Relaxed point defects in CdGeN2 (Pna21)

Each is one defect in a periodic cell, named by the atoms that it adds and removes. Nearby atoms may have rearranged, and its site needn't be the most stable one. Unless it was free, the lattice is the bulk crystal's, which may come from another functional.

One N vacancy (Cd16Ge16N31, charge -1), loosely relaxed in r2SCAN:
63
Lattice="-5.6129 -6.8921 5.4257 5.6129 -6.8921 5.4257 -5.6129 6.8921 5.4257" pbc="T T T"
N 0.629 -2.403 2.231
N -2.048 -1.029 2.258
Ge -0.213 -0.796 2.848
N -3.079 -2.792 4.542
N -0.311 -0.743 4.73
N -3.453 -5.787 4.885
N 2.171 -5.815 4.913
N -0.644 -4.543 4.922
N -3.46 1.079 4.893
Ge 3.179 -4.286 5.34
Ge 0.376 -6.038 5.393
Ge -2.441 -4.317 5.4
Cd -5.188 -2.578 5.364
Cd -2.409 -0.851 5.429
Ge -5.249 0.873 5.394
Ge -2.425 2.566 5.361
Cd -5.169 4.343 5.402
Ge -5.288 -5.851 5.452
Cd 0.44 -2.659 5.457
N 0.268 -6.222 7.246
N 3.121 -4.104 7.214
N -5.332 0.621 7.246
N -2.529 2.79 7.21
N -2.589 -4.156 7.271
N 0.691 -9.178 7.58
N -2.194 -7.961 7.613
N -4.989 -2.412 7.634
N -7.781 -1.089 7.611
N 0.641 -2.384 7.691
N -2.165 -1.104 7.671
Cd -5.98 -4.502 7.938
Cd -3.501 -6.11 8.05
Ge -3.185 -9.491 8.091
Ge 2.49 -9.418 8.114
Ge -0.387 -7.733 8.092
Cd 2.375 -6.05 8.071
Cd -0.485 -4.309 8.114
Ge -3.188 -2.604 8.127
Ge -5.987 -0.893 8.103
Cd -3.23 0.852 8.095
Cd -6.057 2.579 8.101
Ge -0.361 -0.853 8.161
N -3.125 -9.675 9.947
N -0.286 -7.52 9.945
N -8.672 -2.802 9.954
N -3.072 -2.79 9.98
N -5.888 -0.657 9.955
N -0.239 -0.577 10.006
N -0.69 -11.306 10.145
N -3.456 -5.814 10.346
N -6.247 -4.58 10.26
N -0.638 -4.508 10.362
Cd -2.381 -7.743 10.785
Ge -2.442 -4.311 10.833
Cd -5.187 -2.627 10.765
Cd -8.006 -0.825 10.781
Ge -5.247 -6.069 10.861
Cd -2.311 -0.845 10.85
N -5.34 -6.234 12.707
N -2.536 -4.07 12.683
Cd -6.015 -4.232 13.411
Ge -3.157 -9.493 13.532
Cd -3.247 -6.033 13.524

One Ge vacancy (Cd16Ge15N32, charge -4), relaxed in r2SCAN:
63
Lattice="-5.6129 -6.8921 5.4257 5.6129 -6.8921 5.4257 -5.6129 6.8921 5.4257" pbc="T T T"
N 0.655 -2.4 2.154
N -2.206 -1.071 2.153
Ge -0.386 -0.915 2.698
N -0.201 -0.722 4.454
N -3.054 -2.758 4.563
N -3.443 -5.807 4.867
N 2.164 -5.787 4.9
N -0.637 -4.535 4.931
N -3.441 1.113 4.932
Ge -5.244 -6.031 5.37
Ge 0.376 -6.027 5.398
Ge -2.446 -4.307 5.383
Ge 3.2 -4.3 5.4
Cd -5.158 -2.602 5.371
Cd 0.435 -2.521 5.392
Cd -2.101 -0.672 5.412
Ge -5.223 0.865 5.397
Ge -2.426 2.659 5.376
Cd -5.195 4.324 5.393
N -5.359 -6.281 7.209
N -2.553 -4.118 7.237
N 3.06 -4.099 7.25
N 0.279 -6.257 7.25
N -5.348 0.62 7.253
N -2.589 2.803 7.251
N -2.171 -7.97 7.608
N -4.993 -2.411 7.622
N 0.604 -2.399 7.649
N -7.775 -1.106 7.641
N 0.636 -9.263 7.653
N -2.191 -1.102 7.652
Ge -3.184 -9.469 8.112
Ge 2.439 -9.46 8.133
Ge -0.382 -7.767 8.119
Cd 2.383 -6.045 8.134
Cd -0.473 -4.318 8.106
Ge -3.193 -2.603 8.1
Ge -5.987 -0.904 8.113
Cd -3.224 0.844 8.066
Cd -6.034 2.589 8.113
Cd -3.365 -6.039 8.239
Cd -6.055 -4.425 8.244
Ge -0.374 -0.841 8.156
N -3.042 -2.804 9.948
N -3.05 -9.687 9.965
N -0.249 -7.544 9.963
N -8.783 -2.729 9.961
N -5.846 -0.658 9.964
N -0.335 -0.672 10.032
N -0.633 -11.411 10.318
N -3.297 -5.797 10.368
N -0.543 -4.487 10.356
N -6.322 -4.417 10.366
Cd -2.458 -7.696 10.81
Ge -2.379 -4.341 10.805
Cd -5.155 -2.689 10.811
Cd -2.42 -0.855 10.797
Cd -7.971 -0.825 10.784
N -2.477 -4.047 12.68
N -5.387 -6.29 12.751
Cd -3.344 -6.031 13.334
Cd -6.042 -4.37 13.353
Ge -3.206 -9.476 13.541

One Ge vacancy (Cd16Ge15N32, charge -3, atomic moments summing to 0.7 μB), loosely relaxed in r2SCAN:
63
Lattice="-5.6129 -6.8921 5.4257 5.6129 -6.8921 5.4257 -5.6129 6.8921 5.4257" pbc="T T T"
N 0.655 -2.408 2.147
N -2.202 -1.077 2.146
Ge -0.386 -0.922 2.685
N -0.196 -0.689 4.44
N -3.054 -2.76 4.565
N -3.442 -5.805 4.844
N 2.163 -5.795 4.908
N -0.63 -4.529 4.941
N -3.442 1.073 4.936
Ge -5.231 -6.031 5.363
Ge 0.375 -6.027 5.407
Ge -2.445 -4.311 5.381
Ge 3.191 -4.305 5.401
Cd -5.151 -2.59 5.377
Cd 0.426 -2.499 5.393
Cd -2.088 -0.709 5.421
Ge -5.235 0.85 5.405
Ge -2.497 2.609 5.423
Cd -5.177 4.327 5.381
N -5.345 -6.297 7.197
N -2.562 -4.131 7.238
N 0.278 -6.261 7.259
N 3.064 -4.109 7.255
N -5.347 0.616 7.26
N -2.576 2.786 7.272
N -2.174 -7.98 7.608
N -4.997 -2.411 7.639
N 0.636 -9.266 7.665
N 0.615 -2.388 7.659
N -7.785 -1.101 7.651
N -2.191 -1.114 7.653
Ge -3.187 -9.473 8.118
Ge 2.446 -9.463 8.137
Ge -0.39 -7.767 8.125
Cd 2.38 -6.061 8.128
Cd -6.034 -4.419 8.127
Cd -0.476 -4.315 8.095
Ge -3.191 -2.612 8.101
Ge -5.995 -0.901 8.121
Ge -0.378 -0.831 8.144
Cd -3.229 0.82 8.085
Cd -6.035 2.581 8.124
Cd -3.363 -6.055 8.241
N -3.061 -9.691 9.968
N -0.275 -7.547 9.971
N -8.719 -2.765 9.967
N -3.034 -2.801 9.953
N -5.854 -0.663 9.975
N -0.309 -0.673 10.017
N -0.633 -11.409 10.342
N -6.379 -4.278 10.257
N -3.28 -5.78 10.367
N -0.53 -4.487 10.352
Cd -2.476 -7.704 10.817
Ge -2.358 -4.321 10.815
Cd -5.1 -2.633 10.846
Cd -7.978 -0.811 10.789
Cd -2.395 -0.847 10.791
N -5.44 -6.262 12.716
N -2.475 -4.05 12.683
Cd -3.378 -6.027 13.301
Cd -6.036 -4.355 13.429
Ge -3.197 -9.483 13.537

One interstitial N atom (Cd16Ge16N33, charge +1, atomic moments summing to 1.5 μB), loosely relaxed in r2SCAN:
65
Lattice="-5.6129 -6.8921 5.4257 5.6129 -6.8921 5.4257 -5.6129 6.8921 5.4257" pbc="T T T"
N 0.646 -2.346 2.218
N -2.175 -1.092 2.245
Ge -0.378 -0.869 2.704
N -0.3 -0.615 4.54
N -3.054 -2.832 4.575
N 2.189 -5.813 4.948
N -0.438 -4.41 4.947
N -3.449 1.087 4.932
N -2.857 -5.845 5.275
Ge -5.576 -6.091 5.424
Ge 0.412 -6.008 5.435
Ge 3.117 -4.279 5.436
Cd -5.15 -2.647 5.416
Cd 0.535 -2.451 5.441
Cd -2.39 -0.823 5.385
Ge -5.228 0.856 5.437
Ge -2.445 2.569 5.427
Cd -5.189 4.303 5.416
Ge -2.139 -4.092 5.527
N -5.363 -6.243 7.245
N 0.271 -6.247 7.276
N 3.043 -4.085 7.285
N -2.445 -4.035 7.334
N -5.33 0.649 7.283
N -2.54 2.815 7.271
N -7.744 -1.104 7.647
N -2.198 -1.059 7.616
N 0.656 -9.274 7.674
N -2.149 -7.966 7.7
N -4.966 -2.386 7.65
N 0.639 -2.33 7.677
Ge -3.181 -9.464 8.141
Ge 2.451 -9.498 8.145
Cd -3.235 -6.016 8.064
Cd 2.371 -6.043 8.125
Cd -6.077 -4.286 8.114
Ge -5.951 -0.871 8.131
Ge -0.419 -0.858 8.121
Cd -3.237 0.871 8.134
Cd -6.022 2.602 8.109
Ge -0.341 -7.761 8.157
Cd -0.352 -4.295 8.172
Ge -3.176 -2.549 8.152
N -3.067 -9.661 9.983
N -0.212 -7.564 10.002
N -8.726 -2.819 9.988
N -3.09 -2.82 9.986
N -0.446 -0.723 9.984
N -5.8 -0.636 9.976
N -9.512 1.041 9.966
N -0.729 -11.397 10.355
N -3.449 -5.818 10.354
N -6.265 -4.504 10.351
N -0.627 -4.542 10.377
Cd -2.307 -7.737 10.79
Ge -5.263 -6.007 10.822
Ge -2.418 -4.318 10.827
Cd -5.142 -2.628 10.85
Cd -7.76 -1.106 10.907
Cd -2.505 -0.896 10.878
N -5.386 -6.242 12.673
N -2.505 -4.093 12.686
Cd -3.219 -6.099 13.25
Cd -6.059 -4.3 13.543
Ge -3.182 -9.457 13.57

One interstitial N atom (Cd16Ge16N33, charge +3), loosely relaxed in r2SCAN:
65
Lattice="-5.6129 -6.8921 5.4257 5.6129 -6.8921 5.4257 -5.6129 6.8921 5.4257" pbc="T T T"
N 0.643 -2.407 2.213
N -2.147 -1.064 2.224
Ge -0.345 -0.904 2.683
N -3.12 -2.761 4.492
N -0.229 -0.626 4.521
N -3.45 -5.835 4.907
N 2.106 -5.796 4.891
N -3.418 1.065 4.912
N -0.7 -4.483 5.035
Ge -2.52 -4.304 5.269
Cd -2.331 -0.855 5.34
Ge -5.245 -6.047 5.373
Ge 0.331 -6.017 5.397
Ge 3.149 -4.317 5.361
Cd 0.467 -2.565 5.361
Ge -5.205 0.839 5.393
Ge -2.424 2.579 5.388
Cd -5.141 4.3 5.408
N -3.223 -3.802 7.142
N -4.5 -3.336 7.055
N -5.294 -6.306 7.217
N 0.209 -6.219 7.241
N 3.032 -4.129 7.215
N -5.311 0.62 7.248
N -2.521 2.805 7.226
N 0.645 -9.249 7.613
N -2.174 -7.978 7.6
N 0.66 -2.364 7.6
N -7.759 -1.133 7.571
N -2.013 -0.965 7.594
N -4.67 -2.25 7.82
Ge -3.17 -9.484 8.1
Ge 2.457 -9.462 8.059
Ge -0.394 -7.75 8.082
Cd -3.252 -6.101 8.098
Cd 2.309 -6.094 8.102
Ge -6.047 -0.802 8.122
Ge -0.229 -0.802 8.103
Cd -3.23 0.904 8.095
Cd -6.012 2.587 8.144
Cd -6.286 -4.611 8.15
Cd -0.213 -4.301 8.167
Ge -2.833 -2.339 8.398
N -3.059 -9.68 9.947
N -0.284 -7.527 9.937
N -8.68 -2.818 9.935
N -5.891 -0.655 9.95
N -0.228 -0.676 9.951
N -2.943 -2.725 10.142
N -0.703 -11.51 10.255
N -3.397 -5.751 10.286
N -6.22 -4.511 10.34
N -0.589 -4.54 10.339
Cd 0.291 -9.566 10.386
Cd -2.381 -7.722 10.769
Ge -5.182 -6.012 10.796
Cd -5.159 -2.594 10.793
Cd -7.994 -0.887 10.8
Ge -2.353 -4.327 10.877
Cd -2.297 -0.697 10.894
N -5.21 -6.219 12.64
N -2.477 -4.108 12.71
Cd -6.051 -4.336 13.423
Ge -3.16 -9.501 13.523
Cd -3.174 -6.051 13.515

One interstitial N atom (Cd16Ge16N33, charge -1), relaxed in r2SCAN:
65
Lattice="-5.6129 -6.8921 5.4257 5.6129 -6.8921 5.4257 -5.6129 6.8921 5.4257" pbc="T T T"
N 0.651 -2.301 2.182
N -2.186 -1.076 2.28
Ge -0.39 -0.845 2.719
N -0.496 -5.017 4.511
N -3.261 -2.707 4.578
N -0.291 -0.57 4.555
N -3.438 1.108 4.912
N 2.328 -5.914 4.958
N -3.452 -5.725 4.989
Ge 0.523 -6.236 5.343
Cd -5.141 4.298 5.338
Ge -5.24 -5.989 5.448
Ge 3.175 -4.323 5.424
Cd -5.303 -2.525 5.408
Cd -2.371 -0.844 5.416
Ge -5.24 0.883 5.36
Ge -2.434 2.605 5.415
N -0.822 -4.021 5.513
Cd 0.546 -2.392 5.457
Ge -2.624 -4.141 5.562
N 0.329 -6.313 7.199
N -5.318 0.611 7.194
N -5.387 -6.221 7.288
N 3.064 -4.054 7.271
N -2.549 2.806 7.265
N -2.798 -4.092 7.41
N -2.176 -7.961 7.616
N -5.015 -2.341 7.621
N 0.609 -9.286 7.651
N 0.645 -2.325 7.729
N -2.173 -1.072 7.67
N -7.803 -1.033 7.657
Cd -0.52 -4.307 7.894
Cd -5.977 2.639 7.965
Ge -3.183 -9.456 8.111
Ge -0.377 -7.762 8.088
Cd 2.364 -6.009 8.105
Cd -6.053 -4.266 8.118
Ge -5.998 -0.853 8.113
Cd -3.27 0.868 8.121
Ge 2.4 -9.466 8.155
Cd -3.287 -6.086 8.154
Ge -3.248 -2.525 8.203
Ge -0.373 -0.835 8.158
N -0.319 -7.491 9.925
N -3.059 -9.696 9.963
N -3.073 -2.759 10.038
N -8.638 -2.747 10.004
N -5.796 -0.846 9.958
N -0.214 -0.612 9.998
N -0.634 -4.504 10.282
N -0.642 -11.389 10.38
N -3.444 -5.792 10.392
N -6.265 -4.533 10.356
Cd -2.368 -7.723 10.841
Ge -2.415 -4.291 10.835
Cd -7.907 -0.739 10.791
Ge -5.238 -5.993 10.869
Cd -5.156 -2.694 10.87
Cd -2.252 -0.906 10.898
N -5.33 -6.219 12.718
N -2.526 -4.055 12.689
Ge -3.181 -9.436 13.583
Cd -3.206 -5.968 13.607
Cd -6.079 -4.303 13.574

One interstitial N atom (Cd16Ge16N33, charge -3), relaxed in r2SCAN:
65
Lattice="-5.6129 -6.8921 5.4257 5.6129 -6.8921 5.4257 -5.6129 6.8921 5.4257" pbc="T T T"
N 0.717 -2.356 2.164
N -2.074 -1.104 2.153
Ge -0.292 -0.853 2.64
N -3.944 -5.16 4.463
N -0.234 -0.586 4.483
N -2.941 -2.698 4.558
N -0.56 -4.346 4.807
N 1.967 -5.816 5.028
N -3.41 1.057 4.955
Ge -5.323 -5.955 5.339
Cd -5.079 -2.741 5.33
Ge -2.416 -4.425 5.371
Cd 0.374 -2.512 5.427
Cd -2.307 -0.838 5.432
Ge -5.209 0.833 5.414
Cd -5.225 4.31 5.372
Ge 0.002 -6.043 5.507
Ge 2.992 -4.344 5.482
Ge -2.409 2.533 5.459
N -1.891 -6.117 5.993
N -5.27 -6.223 7.202
N -2.527 -3.93 7.231
N 3.042 -4.108 7.337
N -5.368 0.636 7.25
N -2.493 2.723 7.311
N 0.417 -6.296 7.379
N -4.984 -2.38 7.578
N -7.794 -1.116 7.627
N 0.72 -9.283 7.662
N 0.599 -2.362 7.688
N -2.201 -0.973 7.678
N -2.076 -8.146 7.81
Cd -3.097 -6.074 7.938
Ge 2.522 -9.48 8.149
Cd 2.447 -6.105 8.139
Cd -0.494 -4.361 8.054
Cd -6.036 -4.303 8.069
Ge -3.193 -2.513 8.114
Ge -5.977 -0.899 8.11
Ge -0.393 -0.83 8.122
Cd -6.019 2.614 8.07
Ge -3.144 -9.556 8.197
Ge -0.311 -7.797 8.18
Cd -3.339 0.882 8.254
N -5.717 -0.745 9.906
N -0.209 -7.601 10.039
N -8.737 -2.89 9.99
N -3.046 -2.778 9.967
N -0.322 -0.637 9.973
N -3.173 -9.694 10.053
N -3.398 -5.803 10.276
N -0.6 -4.552 10.328
N -6.232 -4.511 10.338
N -0.871 -11.42 10.41
Cd -2.334 -7.763 10.768
Ge -5.187 -6.005 10.791
Ge -2.4 -4.304 10.797
Cd -8.004 -1.093 10.817
Cd -2.475 -0.777 10.805
Cd -5.13 -2.607 10.865
N -5.315 -6.263 12.629
N -2.495 -4.097 12.642
Cd -3.184 -6.086 13.521
Ge -3.217 -9.49 13.568
Cd -5.944 -4.331 13.629

One interstitial N atom (Cd16Ge16N33, charge +2, atomic moments summing to 0.7 μB), loosely relaxed in r2SCAN:
65
Lattice="-5.6129 -6.8921 5.4257 5.6129 -6.8921 5.4257 -5.6129 6.8921 5.4257" pbc="T T T"
N 0.648 -2.347 2.225
N -2.17 -1.088 2.232
Ge -0.38 -0.878 2.714
N -0.3 -0.621 4.548
N -3.878 -5.74 4.617
N -3.055 -2.815 4.567
N 2.198 -5.825 4.945
N -0.422 -4.416 4.918
N -3.456 1.088 4.921
Ge 0.423 -6.011 5.441
N -2.941 -5.815 5.36
Ge 3.127 -4.288 5.433
Cd -5.154 -2.641 5.418
Cd 0.573 -2.445 5.43
Cd -2.394 -0.799 5.383
Ge -5.231 0.85 5.433
Ge -2.448 2.561 5.424
Cd -5.181 4.278 5.428
Ge -2.062 -3.986 5.521
N -5.366 -6.248 7.254
N 0.267 -6.242 7.275
N 3.052 -4.084 7.277
N -2.453 -4.049 7.301
N -5.331 0.643 7.279
N -2.543 2.812 7.266
N -2.195 -1.072 7.613
N 0.655 -9.269 7.666
N -2.154 -7.96 7.696
N -4.978 -2.384 7.654
N 0.635 -2.348 7.665
N -7.762 -1.094 7.658
Ge -3.181 -9.469 8.137
Ge 2.448 -9.484 8.134
Cd -3.241 -6.023 8.1
Cd 2.372 -6.043 8.116
Cd -6.082 -4.287 8.126
Ge -3.189 -2.551 8.14
Ge -5.964 -0.866 8.128
Ge -0.415 -0.874 8.106
Cd -3.239 0.866 8.126
Cd -6.015 2.602 8.08
Ge -0.34 -7.757 8.153
Cd -0.348 -4.304 8.183
N -3.042 -9.672 9.976
N -0.214 -7.568 9.997
N -8.727 -2.828 9.981
N -3.089 -2.829 9.97
N -0.4 -0.744 9.972
N -5.847 -0.617 9.98
N -0.707 -11.413 10.345
N -3.45 -5.822 10.37
N -6.264 -4.507 10.36
N -0.632 -4.548 10.378
Cd -2.299 -7.744 10.79
Ge -5.266 -6.01 10.828
Ge -2.418 -4.32 10.829
Cd -5.139 -2.627 10.841
Ge -0.034 -13.019 10.88
Cd -7.751 -1.153 10.926
Cd -2.496 -0.917 10.864
N -5.377 -6.243 12.689
N -2.512 -4.088 12.689
Cd -3.22 -6.093 13.218
Cd -6.066 -4.29 13.528
Ge -3.187 -9.465 13.565

One interstitial N atom (Cd16Ge16N33, charge -2, atomic moments summing to 0.7 μB), relaxed in r2SCAN:
65
Lattice="-5.6129 -6.8921 5.4257 5.6129 -6.8921 5.4257 -5.6129 6.8921 5.4257" pbc="T T T"
N 0.69 -2.349 2.175
N -2.11 -1.097 2.177
Ge -0.322 -0.853 2.66
N -0.25 -0.594 4.503
N -3.772 -5.36 4.579
N -2.995 -2.725 4.566
N -0.556 -4.336 4.817
N -3.423 1.05 4.93
N 2.011 -5.811 5.013
Cd -5.111 -2.7 5.35
Ge -5.296 -5.986 5.364
Ge -2.382 -4.353 5.42
Cd 0.422 -2.505 5.421
Cd -2.326 -0.845 5.421
Ge -5.218 0.841 5.412
Ge -2.425 2.526 5.437
Cd -5.216 4.313 5.378
Ge 0.06 -6.024 5.457
Ge 3.052 -4.343 5.455
N -1.903 -6.12 6.003
N -5.295 -6.228 7.221
N -5.366 0.641 7.248
N 0.34 -6.284 7.338
N 3.061 -4.111 7.31
N -2.515 -3.945 7.271
N -2.527 2.736 7.288
N -4.978 -2.38 7.587
N -7.785 -1.115 7.619
N 0.696 -9.287 7.668
N 0.613 -2.352 7.673
N -2.193 -0.983 7.669
N -2.101 -8.126 7.792
Cd -3.138 -6.063 7.968
Ge 2.498 -9.485 8.148
Cd 2.402 -6.087 8.109
Cd -6.034 -4.3 8.085
Cd -0.467 -4.324 8.084
Ge -3.189 -2.508 8.128
Ge -5.975 -0.895 8.1
Ge -0.388 -0.83 8.123
Cd -6.03 2.615 8.064
Ge -3.166 -9.545 8.184
Ge -0.333 -7.8 8.177
Cd -3.33 0.873 8.23
N -5.729 -0.732 9.901
N -3.132 -9.699 10.035
N -0.226 -7.584 10.026
N -8.744 -2.895 9.968
N -3.051 -2.772 9.976
N -0.313 -0.641 9.975
N -3.411 -5.799 10.288
N -6.241 -4.509 10.346
N -0.607 -4.543 10.338
N -0.788 -11.425 10.376
Cd -2.344 -7.751 10.77
Ge -5.202 -6.004 10.799
Ge -2.407 -4.3 10.801
Cd -2.454 -0.786 10.814
Cd -5.125 -2.606 10.861
Cd -7.94 -1.155 10.851
N -5.322 -6.249 12.643
N -2.507 -4.093 12.648
Ge -3.204 -9.488 13.548
Cd -3.189 -6.079 13.476
Cd -6.011 -4.323 13.577

One interstitial Ge atom (Cd16Ge17N32, charge +4), loosely relaxed in r2SCAN:
65
Lattice="-5.6129 -6.8921 5.4257 5.6129 -6.8921 5.4257 -5.6129 6.8921 5.4257" pbc="T T T"
N -2.161 -1.141 2.122
N 0.639 -2.378 2.35
Ge -0.402 -0.84 2.661
N -3.159 -2.774 4.493
N -0.384 -0.583 4.493
N -3.483 -5.873 4.853
N 2.174 -5.856 4.894
N -3.522 1.099 4.896
N -0.661 -4.489 5.097
Cd 0.531 -2.455 5.059
Ge -2.608 -4.328 5.23
Ge -5.287 -6.06 5.316
Ge 0.406 -6.103 5.293
Ge 3.194 -4.351 5.352
Cd -5.267 -2.619 5.354
Cd -2.425 -0.86 5.358
Ge -2.422 2.57 5.401
Ge -5.275 0.744 5.582
Cd -5.194 4.509 5.615
Ge -0.631 -4.23 6.993
N -5.354 -6.273 7.167
N 0.157 -6.02 7.234
N 3.067 -4.173 7.21
N -2.467 -4.088 7.169
N -2.529 2.805 7.23
N -5.322 0.573 7.406
N 0.49 -2.606 7.478
N 0.595 -9.12 7.593
N -2.194 -7.928 7.606
N -4.995 -2.449 7.605
N -7.796 -1.109 7.589
N -2.231 -1.121 7.579
Cd -6.122 2.592 7.938
Cd 2.464 -6.169 8.008
Ge -0.455 -0.938 8.041
Ge -3.128 -9.469 8.106
Ge 2.363 -9.455 8.071
Ge -0.434 -7.673 8.139
Cd -3.304 -6.041 8.077
Cd -6.055 -4.364 8.086
Ge -3.216 -2.593 8.117
Ge -5.997 -0.963 8.142
Cd -3.189 0.856 8.082
Cd 0.695 -4.287 9.121
N -2.999 -9.705 9.947
N -8.789 -2.859 9.882
N -3.086 -2.845 9.939
N -0.279 -0.702 9.874
N -0.303 -7.53 9.985
N -5.951 -0.699 9.986
N -0.65 -11.456 10.259
N -3.482 -5.825 10.304
N -6.266 -4.521 10.326
N -0.645 -4.55 10.724
Cd -2.37 -0.912 10.739
Cd -2.397 -7.717 10.777
Ge -5.273 -6.028 10.802
Ge -2.494 -4.34 10.845
Cd -5.175 -2.63 10.816
Cd -8.029 -0.898 10.793
N -5.374 -6.34 12.636
N -2.668 -4.119 12.698
Ge -3.113 -9.515 13.427
Cd -3.304 -6.103 13.467
Cd -6.021 -4.289 13.456

One interstitial Ge atom (Cd16Ge17N32, charge +2), loosely relaxed in r2SCAN:
65
Lattice="-5.6129 -6.8921 5.4257 5.6129 -6.8921 5.4257 -5.6129 6.8921 5.4257" pbc="T T T"
N 0.649 -2.337 2.237
N -2.172 -1.066 2.212
Ge -0.375 -0.791 2.652
N -3.101 -2.806 4.529
N -0.296 -0.594 4.498
N -0.706 -4.684 4.742
Cd 0.521 -2.734 4.714
N -3.49 -5.833 4.93
N 2.156 -5.798 4.867
N -3.484 1.125 4.881
Cd -2.438 -0.757 5.193
Ge 0.361 -6.074 5.336
Ge -2.454 -4.365 5.287
Ge 3.171 -4.303 5.38
Cd -5.19 -2.571 5.366
Ge -5.243 0.824 5.424
Ge -2.436 2.591 5.391
Cd -5.166 4.321 5.381
Ge -5.26 -5.943 5.48
Ge -0.947 -2.527 6.665
N 0.291 -6.274 7.193
N 2.993 -4.068 7.222
N -2.373 -3.974 7.202
N -2.529 2.791 7.232
N -5.304 -6.151 7.308
N -5.309 0.562 7.254
N 0.641 -9.257 7.627
N -2.149 -7.93 7.578
N -5.005 -2.404 7.609
N -2.087 -1.171 7.643
N -7.827 -1.09 7.627
Cd -6.077 2.535 7.921
Ge -3.115 -9.443 8.034
N 0.495 -2.348 7.991
Ge 2.426 -9.466 8.106
Ge -0.362 -7.767 8.085
Cd -3.218 -6.021 8.102
Cd 2.37 -6.029 8.052
Cd -6.149 -4.276 8.135
Ge -6.021 -0.91 8.119
Cd -3.253 0.865 8.069
Ge -3.273 -2.597 8.187
Cd -0.371 -4.576 8.336
Ge -0.351 -0.679 8.347
N -2.959 -9.669 9.891
N -0.282 -7.528 9.933
N -8.686 -2.792 9.969
N -3.097 -2.811 9.994
N -5.864 -0.726 9.955
N -0.344 -0.571 10.149
N -3.454 -5.816 10.341
N -0.648 -11.38 10.358
N -6.262 -4.538 10.358
N -0.648 -4.533 10.478
Cd -2.372 -7.738 10.812
Ge -5.249 -6.031 10.831
Cd -5.209 -2.636 10.842
Cd -7.97 -0.842 10.771
Cd -2.461 -0.848 10.85
Ge -2.47 -4.323 10.856
N -5.342 -6.217 12.71
N -2.575 -4.093 12.687
Cd -3.236 -6.038 13.527
Cd -6.054 -4.263 13.542
Ge -3.231 -9.472 13.554

One interstitial Ge atom (Cd16Ge17N32, charge +3, atomic moments summing to 0.8 μB), loosely relaxed in r2SCAN:
65
Lattice="-5.6129 -6.8921 5.4257 5.6129 -6.8921 5.4257 -5.6129 6.8921 5.4257" pbc="T T T"
N -2.218 -1.099 2.161
N 0.586 -2.381 2.377
Ge -0.452 -0.843 2.712
N -3.134 -2.776 4.493
N -0.355 -0.603 4.538
N -3.506 -5.891 4.825
N -3.506 1.121 4.838
N 2.19 -5.856 4.879
Ge 0.424 -6.155 5.249
N -0.685 -4.56 5.178
Ge -2.622 -4.347 5.221
Ge -5.302 -6.037 5.344
Cd 0.457 -2.52 5.254
Ge 3.173 -4.335 5.378
Cd -5.242 -2.604 5.357
Cd -2.425 -0.837 5.36
Ge -2.444 2.587 5.378
Ge -5.238 0.785 5.488
Cd -5.131 4.616 5.665
N 0.143 -6.292 7.137
Ge -0.779 -4.6 7.115
N -2.616 -4.201 7.143
N -5.389 -6.289 7.192
N 3.053 -4.126 7.226
N -2.577 2.795 7.217
N -5.233 0.585 7.327
N 0.756 -2.244 7.493
N -7.687 -1.051 7.547
N 0.59 -9.235 7.588
N -2.224 -7.99 7.611
N -4.945 -2.454 7.587
N -2.153 -1.173 7.567
Cd -6.081 2.558 7.909
Cd 2.345 -6.098 8.021
Ge -3.19 -9.505 8.132
Ge 2.37 -9.471 8.074
Ge -0.442 -7.796 8.116
Cd -3.366 -6.125 8.118
Cd -6.07 -4.348 8.069
Ge -3.169 -2.633 8.098
Ge -5.915 -0.94 8.076
Ge -0.382 -0.861 8.057
Cd -3.129 0.812 8.066
Cd 0.543 -3.947 9.032
N -3.063 -2.854 9.93
N -8.776 -2.821 9.887
N -5.92 -0.734 9.917
N -0.323 -0.654 9.905
N -3.069 -9.715 9.965
N -0.296 -7.534 9.951
N -0.66 -11.425 10.3
N -3.477 -5.822 10.331
N -6.282 -4.515 10.303
N -0.613 -4.521 10.717
Cd -2.397 -7.737 10.75
Ge -5.282 -6.006 10.813
Ge -2.466 -4.339 10.847
Cd -5.163 -2.649 10.789
Cd -7.984 -0.876 10.791
Cd -2.381 -0.918 10.769
N -5.396 -6.221 12.654
N -2.617 -4.116 12.7
Ge -3.052 -9.409 13.425
Cd -3.287 -6.103 13.438
Cd -6.076 -4.28 13.491

N in place of one Cd atom (Cd15Ge16N33, charge +1), loosely relaxed in r2SCAN:
64
Lattice="-5.6129 -6.8921 5.4257 5.6129 -6.8921 5.4257 -5.6129 6.8921 5.4257" pbc="T T T"
N 0.642 -2.359 2.204
N -2.155 -1.057 2.199
Ge -0.362 -0.851 2.681
N -3.02 -2.797 4.523
N -0.257 -0.669 4.531
N -3.435 -5.817 4.904
N 2.184 -5.816 4.938
N -0.649 -4.602 4.872
N -3.482 1.094 4.937
Cd -5.148 -2.643 5.245
Ge -5.254 -6.021 5.381
Ge -2.439 -4.314 5.399
Ge 3.23 -4.289 5.392
Cd 0.432 -2.579 5.374
Cd -2.361 -0.829 5.37
Ge -5.265 0.887 5.393
Ge -2.428 2.581 5.407
Cd -5.213 4.281 5.393
Ge 0.492 -5.794 5.61
N -5.343 -6.228 7.233
N -2.512 -4.092 7.237
N 3.109 -4.088 7.242
N -5.341 0.638 7.274
N -2.561 2.798 7.258
N 0.283 -6.195 7.357
N -4.943 -2.426 7.539
N -2.177 -7.953 7.641
N 0.636 -2.365 7.613
N -2.167 -1.061 7.608
N 0.647 -9.189 7.695
N -7.801 -1.07 7.685
Ge -5.997 -0.979 7.737
Ge -3.181 -9.476 8.12
Ge 2.437 -9.44 8.094
Cd -3.269 -6.008 8.108
Ge -3.146 -2.574 8.101
Ge -0.373 -0.85 8.109
Cd -3.223 0.856 8.096
Cd -6.075 2.619 8.054
Ge -0.389 -7.749 8.154
Cd 2.446 -6.027 8.153
Cd -6.023 -4.294 8.19
Cd -0.478 -4.236 8.196
N -3.041 -2.755 9.919
N -3.084 -9.69 9.973
N -0.327 -7.532 10.014
N -8.708 -2.8 9.965
N -0.255 -0.657 9.96
N -5.643 -0.981 10.204
N -0.634 -11.436 10.251
N -3.481 -5.789 10.339
N -6.308 -4.584 10.335
N -0.69 -4.521 10.396
N -5.306 -1.985 10.65
Cd -2.454 -7.706 10.766
Ge -5.278 -6.017 10.818
Ge -2.52 -4.262 10.819
Cd -2.354 -0.887 10.82
Cd -8.202 -0.886 10.883
N -5.335 -6.247 12.672
N -2.55 -4.067 12.671
Cd -6.014 -4.224 13.345
Ge -3.196 -9.506 13.544
Cd -3.272 -5.992 13.506
